Relaxed surfaces of Ag2SnSe2S (Cmc21)

Miller indices refer to the conventional cell with roughly a = 12.8 Å, b = 7.4 Å, c = 6.9 Å. A slab's termination, or an adsorbate's site, needn't be the most stable one. Unless it was free, the lattice is the bulk crystal's, which may come from another functional.

A (100) slab (8 Ag, 4 S, 8 Se and 4 Sn atoms), relaxed in RPBE:
24
Lattice="7.0353 0 0 0 7.523 0 0 0 25.237" pbc="T T F"
Se 0.852 1.441 7.159
Se 4.37 6.082 7.159
Ag 3.31 0.866 7.891
Ag 6.827 6.657 7.891
Sn 0.172 2.536 9.347
Sn 3.689 4.987 9.347
S 4.613 2.617 9.371
S 1.095 4.906 9.371
Ag 3.558 1.211 11.377
Ag 0.041 6.312 11.377
Se 0.875 1.361 11.509
Se 4.392 6.162 11.509
Se 4.392 2.401 13.728
Se 0.875 5.122 13.728
Ag 0.041 2.55 13.86
Ag 3.558 4.973 13.86
S 1.095 1.144 15.866
Sn 3.689 1.225 15.89
Sn 0.172 6.298 15.89
S 4.613 6.379 15.866
Ag 6.827 2.896 17.346
Ag 3.31 4.627 17.346
Se 4.37 2.321 18.078
Se 0.852 5.202 18.078

A (100) slab with C added as an adsorbate (8 Ag, 1 C, 4 S, 8 Se and 4 Sn atoms), relaxed in RPBE with the first 16 atoms held:
25
Lattice="7.0353 0 0 0 7.523 0 0 0 25.237" pbc="T T F"
Se 0.852 1.441 5.909
Se 4.37 6.082 5.909
Ag 3.31 0.866 6.641
Ag 6.827 6.657 6.641
Sn 0.172 2.536 8.097
S 4.613 2.617 8.121
S 1.095 4.906 8.121
Sn 3.689 4.987 8.097
Ag 3.558 1.211 10.127
Ag 0.041 6.312 10.127
Se 0.875 1.361 10.259
Se 4.392 6.162 10.259
Se 4.392 2.401 12.478
Se 0.875 5.122 12.478
Ag 0.041 2.55 12.61
Ag 3.558 4.973 12.61
S 4.598 6.493 14.471
S 1.117 1.252 14.709
Sn 3.64 1.315 14.662
Sn 0.242 6.255 14.722
Ag 4.295 4.591 15.935
Ag 6.986 3.009 16.196
C 0.653 4.961 16.686
Se 4.477 2.269 16.906
Se 1.254 5.762 18.123

A (100) slab with C added as an adsorbate (8 Ag, 1 C, 4 S, 8 Se and 4 Sn atoms), relaxed in RPBE with the first 16 atoms held:
25
Lattice="7.0353 0 0 0 7.523 0 0 0 25.237" pbc="T T F"
Se 0.852 1.441 5.909
Se 4.37 6.082 5.909
Ag 3.31 0.866 6.641
Ag 6.827 6.657 6.641
Sn 0.172 2.536 8.097
S 4.613 2.617 8.121
S 1.095 4.906 8.121
Sn 3.689 4.987 8.097
Ag 3.558 1.211 10.127
Ag 0.041 6.312 10.127
Se 0.875 1.361 10.259
Se 4.392 6.162 10.259
Se 4.392 2.401 12.478
Se 0.875 5.122 12.478
Ag 0.041 2.55 12.61
Ag 3.558 4.973 12.61
S 4.711 6.472 14.44
S 1.099 1.1 14.64
Sn 3.636 1.218 14.604
Sn 0.377 5.984 14.869
Ag 4.303 4.532 15.807
Ag 0.133 2.39 16.557
Se 4.469 2.25 16.847
C 0.752 3.465 18.179
Se 0.884 4.253 19.674

A (011) slab (20 Ag, 10 S, 20 Se and 10 Sn atoms), relaxed in r2SCAN+rVV10 with the first 24 atoms held:
60
Lattice="10.0122 0 0 0 12.4929 0 0 0 27.657" pbc="T T F"
Ag 0.846 1.831 11.37
Sn 0.996 6.246 11.437
Ag 0.846 10.662 11.37
Se 6.508 4.125 11.878
Se 6.508 8.368 11.878
S 6.505 0 12.194
Ag 4.14 4.416 12.966
Ag 4.14 8.077 12.966
Sn 4.196 0 13.12
Se 9.606 2.122 13.656
S 9.922 6.246 13.675
Se 9.606 10.371 13.656
Sn 8.329 0 13.934
Ag 8.18 4.416 13.867
Ag 8.18 8.077 13.867
Se 3.829 2.122 14.375
Se 3.829 10.371 14.375
S 3.826 6.246 14.691
Ag 1.461 1.831 15.463
Ag 1.461 10.662 15.463
Sn 1.517 6.246 15.617
S 7.242 0 16.172
Se 6.927 4.125 16.153
Se 6.927 8.368 16.153
S 1.816 0 7.427
S 5.7 6.246 8.544
Se 4.944 2.168 8.623
Se 4.944 10.325 8.623
Sn 3.733 0 8.937
Sn 9.953 0 8.896
Se 9.128 2.25 9.397
Se 9.128 10.243 9.397
Ag 4.147 4.661 9.537
Ag 4.147 7.832 9.537
S 9.296 6.246 9.723
Ag 6.757 1.85 10.429
Ag 6.757 10.643 10.429
Sn 7.026 6.246 10.577
S 2.608 0 11.211
Se 2.285 4.098 11.162
Se 2.285 8.395 11.162
Ag 5.417 1.81 16.447
Ag 5.417 10.683 16.447
Sn 5.629 6.246 16.561
Se 1.133 4.123 16.905
Se 1.133 8.37 16.905
S 1.187 0 17.136
Ag 8.739 3.705 17.871
Ag 8.739 8.788 17.871
Sn 8.967 0 18.087
Ag 3.245 4.534 18.259
Ag 3.245 7.959 18.259
Se 4.012 2.032 18.676
Se 4.012 10.461 18.676
S 4.86 6.246 18.835
Ag 6.4 1.9 19.25
Ag 6.4 10.593 19.25
Sn 2.5 0 19.466
Se 8.838 1.944 19.709
Se 8.838 10.549 19.709

A (010) slab (20 Ag, 10 S, 20 Se and 10 Sn atoms), relaxed in r2SCAN+rVV10:
60
Lattice="6.8262 0 0 0 12.4929 0 0 0 30.5386" pbc="T T F"
Se 0.666 4.167 7.226
Se 0.666 8.326 7.226
S 1.211 0 7.36
Ag 3.032 3.959 8.164
Ag 3.032 8.534 8.164
Sn 3.364 0 8.253
Se 4.767 2.071 8.406
Se 4.767 10.422 8.406
Sn 0.058 6.246 8.45
S 4.315 6.246 8.635
Ag 0.717 2.041 8.819
Ag 0.717 10.452 8.819
Ag 3.373 1.97 10.611
Ag 3.373 10.523 10.611
S 0.963 6.246 10.785
Sn 3.48 6.246 10.956
Se 0.88 2.197 11.41
Se 0.88 10.296 11.41
Se 4.117 4.127 12.111
Se 4.117 8.366 12.111
Sn 0.061 0 12.276
S 4.375 0 12.252
Ag 6.669 4.604 12.328
Ag 6.669 7.889 12.328
S 0.914 0 14.614
Sn 3.436 0 14.562
Ag 3.291 4.359 14.596
Ag 3.291 8.134 14.596
Se 0.693 4.164 14.775
Se 0.693 8.328 14.775
Se 4.106 2.082 15.763
Se 4.106 10.411 15.763
Ag 6.704 1.887 15.943
S 4.327 6.246 15.925
Ag 6.704 10.606 15.943
Sn 0.023 6.246 15.976
Ag 3.256 1.642 18.21
Ag 3.256 10.851 18.21
S 0.962 6.246 18.287
Sn 3.474 6.246 18.263
Se 0.704 2.12 18.428
Se 0.704 10.373 18.428
Se 4.293 4.05 19.128
Se 4.293 8.443 19.128
Sn 0.067 0 19.582
S 4.376 0 19.754
Ag 6.786 4.276 19.927
Ag 6.786 8.217 19.927
Ag 4.13 4.205 21.719
Ag 4.13 8.288 21.719
S 0.901 0 21.904
Sn 3.471 0 22.088
Se 1.354 4.176 22.133
Se 1.354 8.317 22.133
Sn 6.777 6.246 22.286
Ag 6.445 2.288 22.374
Ag 6.445 10.205 22.374
S 4.624 6.246 23.178
Se 4.079 2.08 23.312
Se 4.079 10.413 23.312

A (101) slab (16 Ag, 8 S, 16 Se and 8 Sn atoms), relaxed in r2SCAN+rVV10 with the first 18 atoms held:
48
Lattice="7.3245 0 0 0 14.2362 0 0 0 25.8022" pbc="T T F"
Sn 1.235 7.053 10.627
Sn 2.428 14.171 10.627
Ag 6.154 1.613 11.372
S 6.238 6.623 11.413
Ag 4.833 8.731 11.372
S 4.749 13.741 11.413
Se 1.304 1.477 12.23
Se 2.358 8.595 12.23
Ag 2.492 3.882 12.612
Ag 1.17 11 12.612
Se 4.966 3.234 13.19
Se 6.02 10.352 13.19
Sn 6.09 5.416 13.622
Sn 4.897 12.534 13.622
S 1.086 4.986 14.408
Ag 2.492 7.095 14.367
S 2.576 12.105 14.408
Ag 1.17 14.213 14.367
Se 4.683 6.818 6.949
Se 6.304 13.936 6.949
Sn 5.078 1.349 8.22
Sn 5.909 8.467 8.22
S 2.652 1.048 8.411
S 1.01 8.166 8.411
Ag 1.182 2.94 9.232
Ag 2.48 10.058 9.232
Se 5.973 3.396 9.258
Se 5.014 10.514 9.258
Ag 4.814 6.07 9.41
Ag 6.172 13.188 9.41
Se 2.534 4.954 10.203
Se 1.128 12.072 10.203
Se 4.948 6.909 15.259
Se 6.039 14.027 15.259
Ag 5.243 2.357 15.659
Ag 5.743 9.475 15.659
Se 2.603 1.84 15.823
Se 1.059 8.958 15.823
Sn 1.23 3.768 16.713
Sn 2.432 10.886 16.713
Ag 4.83 4.963 17.016
Ag 6.156 12.081 17.016
Ag 1.756 0.036 17.273
Ag 1.907 7.154 17.273
S 6.444 3.196 17.619
S 4.543 10.315 17.619
Se 2.597 5.068 18.386
Se 1.065 12.186 18.386

A (111) slab (12 Ag, 6 S, 12 Se and 6 Sn atoms), relaxed in r2SCAN+rVV10 with the first 12 atoms held:
36
Lattice="7.2409 0 0 3.7045 9.3017 0 0 0 27.4744" pbc="T T F"
Ag 2.171 0.046 11.837
S 9.643 6.045 11.922
Se 4.751 0.555 12.492
Sn 8.469 4.028 12.782
Se 6.07 4.588 13.16
Sn 9.717 7.979 13.538
Se 4.876 8.398 14.067
Ag 5.07 2.437 14.279
Se 2.49 3.13 14.735
Ag 6.254 6.314 15.115
Ag 0.987 1.179 15.637
S 8.544 7.277 15.616
S 2.322 1.109 7.35
Se 8.708 4.988 7.614
Se 9.609 8.848 8.276
Ag 6.506 4.416 8.637
Sn 4.773 8.918 8.733
Sn 2.464 3.041 8.826
Ag 8.993 6.663 9.614
Se 4.722 3.22 9.883
Se 6.24 7.386 9.986
Ag 6.348 1.009 10.407
S 1.251 2.302 10.9
Ag 4.743 5.596 11.083
S 5.887 1.72 16.54
Ag 1.992 4.982 16.603
Se 4.702 5.32 16.903
Sn 8.353 9.09 17.448
Se 5.859 9.225 17.717
Sn 5.774 3.558 18.368
Ag 4.095 7.23 18.424
Se 8.264 3.81 18.76
Ag 2.925 1.876 19.095
Ag 8.737 6.185 19.248
Se 9.505 8.524 19.625
S 4.606 3.047 20.308

A (023) slab (24 Ag, 12 S, 24 Se and 12 Sn atoms), relaxed in r2SCAN+rVV10 with the first 33 atoms held:
72
Lattice="12.4929 0 0 -6.2465 12.9346 0 0 0 26.2981" pbc="T T F"
S 0 3.444 11.065
Ag -4.416 11.948 11.098
Ag 4.416 11.948 11.098
S 6.246 10.202 11.246
Se -2.122 10.507 11.166
Se 2.122 10.507 11.166
Sn 0 11.814 11.192
Ag 4.416 5.914 11.367
Ag 8.077 5.914 11.367
Sn 0 5.889 11.529
Se -2.122 6.491 12.689
Se 2.122 6.491 12.689
Ag 4.416 2.124 13.031
Ag 8.077 2.124 13.031
S 6.246 6.555 12.998
Se 2.122 0.683 13.099
Se 10.371 0.683 13.099
Sn 0 1.99 13.125
S 6.246 0.378 13.178
Ag -1.831 9.024 13.3
Ag 1.831 9.024 13.3
Sn 6.246 8.999 13.462
Se -4.125 9.601 14.622
Se 4.125 9.601 14.622
S 0 9.666 14.931
Se 4.125 3.794 15.032
Se 8.368 3.794 15.032
Ag -1.831 5.235 14.964
Ag 1.831 5.235 14.964
S 0 3.488 15.111
Sn 6.246 5.101 15.058
Ag -4.416 12.135 15.233
Ag 4.416 12.135 15.233
Se 2.283 4.249 7.091
Se 10.21 4.249 7.091
S 6.246 3.399 7.265
S 6.246 10.325 7.385
Sn 0 4.842 7.722
Ag 4.769 5.185 8.006
Ag 7.724 5.185 8.006
Sn 6.246 12.458 8.503
Se 2.254 0.386 8.831
Se 10.239 0.386 8.831
Se 4.151 7.367 9.12
Se 8.342 7.367 9.12
S 6.246 0.18 9.153
S 0 6.87 9.233
Sn 6.246 8.753 9.215
Ag 1.863 2.977 9.366
Ag 10.63 2.977 9.366
Sn 6.246 2.567 9.541
Ag -1.861 8.419 9.785
Ag 1.861 8.419 9.785
Se 4.173 3.362 10.768
Se 8.32 3.362 10.768
Sn 0 12.062 15.391
Ag 4.608 7.813 16.355
Ag 7.885 7.813 16.355
Ag 3.735 1.896 16.728
Ag 8.758 1.896 16.728
Se -2.117 12.335 16.689
Se 2.117 12.335 16.689
Se -2.057 7.179 16.813
Se 2.057 7.179 16.813
S 6.246 12.569 16.847
S 6.246 6.257 17.185
Sn 0 1.962 17.272
Sn 0 8.764 17.374
Ag -1.898 4.952 17.84
Ag 1.898 4.952 17.84
Se 2.042 2.614 18.602
Se 10.451 2.614 18.602

A (112) slab (16 Ag, 8 S, 16 Se and 8 Sn atoms), relaxed in r2SCAN+rVV10 with the first 19 atoms held:
48
Lattice="7.2409 0 0 0.1681 14.3629 0 0 0 26.1992" pbc="T T F"
Se 2.534 9.498 10.904
S 1.303 2.446 11.094
Ag 2.171 0.067 11.189
Ag 1.533 7.101 11.269
Se 6.195 7.609 11.924
Se 4.751 0.337 11.973
Ag 4.692 5.472 12.149
Sn 6.181 12.585 12.357
Se 1.339 12.811 12.993
S 2.402 5.717 13.206
Ag 2.717 10.5 13.312
Sn 1.228 3.53 13.369
Se 6.07 3.938 13.907
S 5.007 11.249 14.097
Ag 5.876 8.871 14.192
Ag 5.07 1.542 14.272
Se 2.49 2.05 14.927
Se 1.214 9.14 14.976
Ag 1.155 14.275 15.152
S 2.47 2.053 7.498
Se 5.807 0.596 7.802
Se 2.412 12.525 7.928
S 5.193 8.337 8.104
Sn 0.976 0.283 8.154
Ag 3.092 7.227 8.534
Se 1.119 5.759 8.873
Ag 5.65 6.091 9.07
Sn 2.491 3.698 9.295
Ag 4.43 13.322 9.381
Se 4.875 3.869 10.045
Ag 6.38 1.553 10.161
S 6.119 11.419 10.202
Ag 1.676 11.908 10.295
Sn 4.995 9.174 10.354
Sn 2.302 6.904 15.499
Se 4.813 6.977 15.817
S 5.969 0.199 16.097
Sn 4.858 12.424 16.427
Ag 6.193 4.658 16.525
Ag 1.247 11.057 16.718
Ag 5.31 9.066 17.032
Se 2.607 13.148 17.146
S 1.168 5.67 17.171
Ag 1.825 3.247 17.264
Sn 6.282 1.966 17.894
Se 4.451 3.555 18.145
Se 6.199 11.117 18.081
Se 1.08 1.486 19.071

A (113) slab (20 Ag, 10 S, 20 Se and 10 Sn atoms), relaxed in r2SCAN+rVV10 with the first 22 atoms held:
60
Lattice="7.2409 0 0 3.8726 20.1473 0 0 0 24.8334" pbc="T T F"
Ag 8.396 11.22 10.564
Se 2.658 13.367 10.661
Ag 2.171 0.074 10.951
S 1.303 2.441 11.211
Sn 4.932 9.118 11.482
S 6.106 11.305 11.646
Se 4.751 0.224 11.766
Sn 9.886 18.223 11.83
Ag 1.533 7.018 12.078
Se 2.534 9.442 12.074
Ag 6.422 16.019 12.464
Se 5.044 18.352 12.493
Ag 4.692 5.275 12.705
Se 6.195 7.422 12.802
Ag 9.58 14.277 13.091
S 8.712 16.643 13.352
Sn 1.228 3.173 13.622
S 2.402 5.36 13.787
Se 4.919 14.426 13.907
Sn 6.181 12.278 13.971
Ag 5.07 1.073 14.219
Se 6.07 3.497 14.215
Se 4.317 11.854 7.274
Se 5.961 1.299 7.506
S 2.524 2.734 7.576
Se 8.581 10.629 7.861
Sn 1.086 0.878 8.033
Sn 6.125 10.462 8.108
Se 6.18 18.928 8.503
Ag 8.774 19.434 8.68
Sn 8.721 14.861 8.902
S 5.074 8.413 9.115
Ag 2.412 8.716 9.216
Se 1.445 6.233 9.43
Ag 4.928 16.796 9.536
S 9.705 17.255 9.578
Sn 2.559 3.997 9.678
Ag 4.975 12.574 9.69
Ag 6.155 6.193 10.009
Ag 6.336 1.638 10.126
Se 6.397 14.844 10.105
Se 4.938 3.976 10.416
Se 8.669 12.174 14.389
Se 2.475 1.335 14.847
Ag 2.98 9.882 14.76
Ag 5.112 19.05 15.073
Ag 5.912 8.443 15.313
S 5.112 10.793 15.493
Ag 5.237 16.046 15.847
Sn 8.905 17.597 15.757
S 10.046 19.672 15.769
Ag 9.219 14.042 15.924
Se 8.475 8.533 16.048
Sn 2.465 6.357 16.201
Ag 6.558 4.812 16.368
Ag 1.949 2.97 16.628
Se 6.639 17.901 16.806
Se 4.851 6.676 16.898
Se 10.176 15.933 17.181
S 1.34 4.93 17.788
